Relaxed structures: Fd-3m TiW(111) [bcc (111)] on I4/mmm WSi2(110)

1 cell of TiW(111) on 1 of WSi2(110), with [1-10] along [1-11]; the film is strained by +1.0% and +0.4% in the plane and −0.7% along its normal. The learned potential PET-MAD placed the film on the substrate, for up to three pairs of terminations. DFT then relaxed up to 6 Å on each side of the interface, with the rest of the substrate held and the rest of the film rigid, and the same atoms of each slab alone.

The interface (12 Si, 8 Ti and 14 W atoms), relaxed in r2SCAN+rVV10:
34
Lattice="4.508 0 0 -2.2313 3.917 0 0 0 40.32" pbc="T T F"
Si 3.411 0.643 6.747
Si -1.134 3.282 6.747
W 1.142 1.959 6.906
Si 2.262 1.307 9.031
Si 0.017 2.612 9.029
W 0.001 0.002 9.104
Si 3.393 0.648 11.308
W 1.138 1.959 11.308
Si -1.117 3.269 11.308
Si 0.016 2.61 13.547
Si 2.261 1.305 13.6
W -2.222 3.911 13.559
W 1.151 1.95 15.755
Si 3.433 0.623 15.871
Si -1.089 3.252 15.911
Si 2.224 1.324 17.816
W 4.462 0.023 18.213
Si -0.063 2.646 19.298
Ti 2.183 1.339 20.174
W 4.434 0.03 20.922
W -0.067 2.645 21.913
Ti 2.18 1.338 22.798
Ti 4.439 0.025 23.652
W -0.05 2.634 24.604
W 2.198 1.328 25.506
Ti 4.445 0.022 26.415
Ti -0.048 2.634 27.324
W 2.198 1.328 28.232
W 4.445 0.021 29.137
Ti -0.047 2.633 30.021
Ti 2.201 1.327 30.959
W 4.451 0.016 31.925
W -0.037 2.623 32.612
Ti 2.209 1.322 33.6

The strained slab of Fd-3m TiW(111) [bcc (111)] alone (8 Ti and 8 W atoms), relaxed in r2SCAN+rVV10:
16
Lattice="4.508 0 0 -2.2313 3.917 0 0 0 26.88" pbc="T T F"
Ti 2.221 1.327 6.716
W 4.479 0.009 7.707
W -0.028 2.626 8.385
Ti 2.214 1.323 9.334
Ti 4.476 0.006 10.264
W -0.021 2.62 11.161
W 2.218 1.319 12.078
Ti 4.465 0.013 12.986
Ti -0.028 2.624 13.895
W 2.218 1.319 14.804
W 4.464 0.012 15.708
Ti -0.028 2.624 16.593
Ti 2.22 1.318 17.53
W 4.471 0.007 18.497
W -0.018 2.614 19.183
Ti 2.229 1.313 20.171

The interface (12 Si, 8 Ti and 14 W atoms), relaxed in r2SCAN+rVV10:
34
Lattice="4.508 0 0 -2.2313 3.917 0 0 0 40.32" pbc="T T F"
Si 3.411 0.643 6.831
Si -1.134 3.282 6.832
W 1.142 1.959 6.99
Si 2.262 1.307 9.115
Si 0.017 2.612 9.113
W 0.001 0.002 9.188
Si 3.393 0.648 11.392
W 1.138 1.959 11.392
Si -1.117 3.269 11.392
Si 0.017 2.609 13.635
W -2.222 3.91 13.64
Si 2.262 1.304 13.683
W 1.15 1.948 15.833
Si 3.433 0.621 15.967
Si -1.087 3.248 15.986
Si 2.215 1.324 17.911
W 4.468 0.014 18.269
Si 0.032 2.583 19.522
Ti 2.292 1.268 20.284
Ti -2.193 3.875 20.984
W 0.059 2.564 22.088
W 2.297 1.263 22.94
Ti -2.192 3.872 23.795
Ti 0.07 2.556 24.757
W 2.316 1.251 25.648
W -2.177 3.862 26.557
Ti 0.069 2.557 27.466
Ti 2.316 1.251 28.375
W -2.176 3.861 29.276
W 0.071 2.554 30.176
Ti 2.319 1.249 31.061
Ti -2.171 3.857 32.137
W 0.077 2.55 32.814
W 2.32 1.244 33.517

The strained slab of Fd-3m TiW(111) [bcc (111)] alone (8 Ti and 8 W atoms), relaxed in r2SCAN+rVV10:
16
Lattice="4.508 0 0 -2.2313 3.917 0 0 0 26.88" pbc="T T F"
Ti 2.358 1.218 6.831
Ti -2.179 3.853 7.775
W 0.059 2.552 8.493
W 2.315 1.241 9.403
Ti -2.187 3.858 10.372
Ti 0.077 2.542 11.216
W 2.342 1.226 12.152
W -2.151 3.837 13.061
Ti 0.095 2.532 13.97
Ti 2.342 1.226 14.878
W -2.15 3.836 15.78
W 0.097 2.529 16.68
Ti 2.345 1.224 17.565
Ti -2.145 3.832 18.641
W 0.103 2.525 19.317
W 2.346 1.219 20.021

The interface (12 Si, 8 Ti and 14 W atoms), relaxed in r2SCAN+rVV10:
34
Lattice="4.508 0 0 -2.2313 3.917 0 0 0 40.32" pbc="T T F"
Si 3.411 0.643 6.771
Si -1.134 3.282 6.772
W 1.142 1.959 6.93
W 0.001 0.002 9.129
Si 2.262 1.307 9.055
Si 0.017 2.612 9.054
Si 3.393 0.648 11.333
W 1.138 1.959 11.333
Si -1.117 3.269 11.333
Si 2.259 1.307 13.622
Si 0.014 2.612 13.575
W -2.223 3.912 13.583
W 1.145 1.955 15.772
Si 3.426 0.629 15.899
Si -1.089 3.253 15.943
Si 2.209 1.337 17.842
W 4.448 0.036 18.201
Si -0.067 2.666 19.416
W 2.171 1.366 20.219
W 4.447 0.044 20.983
Ti -0.06 2.664 22.023
Ti 2.193 1.355 22.837
W 4.443 0.047 23.753
W -0.057 2.663 24.675
Ti 2.199 1.352 25.573
Ti 4.446 0.046 26.482
W -0.047 2.657 27.391
W 2.199 1.352 28.299
Ti 4.446 0.046 29.193
Ti -0.047 2.656 30.093
W 2.202 1.349 31.032
W 4.455 0.045 31.984
Ti -0.037 2.651 32.727
Ti 2.208 1.342 33.59

The strained slab of Fd-3m TiW(111) [bcc (111)] alone (8 Ti and 8 W atoms), relaxed in r2SCAN+rVV10:
16
Lattice="4.508 0 0 -2.2313 3.917 0 0 0 26.88" pbc="T T F"
W 2.182 1.364 6.883
W 4.414 0.067 7.584
Ti -0.089 2.684 8.258
Ti 2.169 1.371 9.321
W 4.426 0.06 10.207
W -0.065 2.671 11.076
Ti 2.191 1.359 12.001
Ti 4.438 0.054 12.91
W -0.055 2.665 13.818
W 2.191 1.359 14.727
Ti 4.438 0.053 15.621
Ti -0.055 2.664 16.52
W 2.194 1.357 17.459
W 4.447 0.053 18.412
Ti -0.045 2.659 19.155
Ti 2.2 1.35 20.018
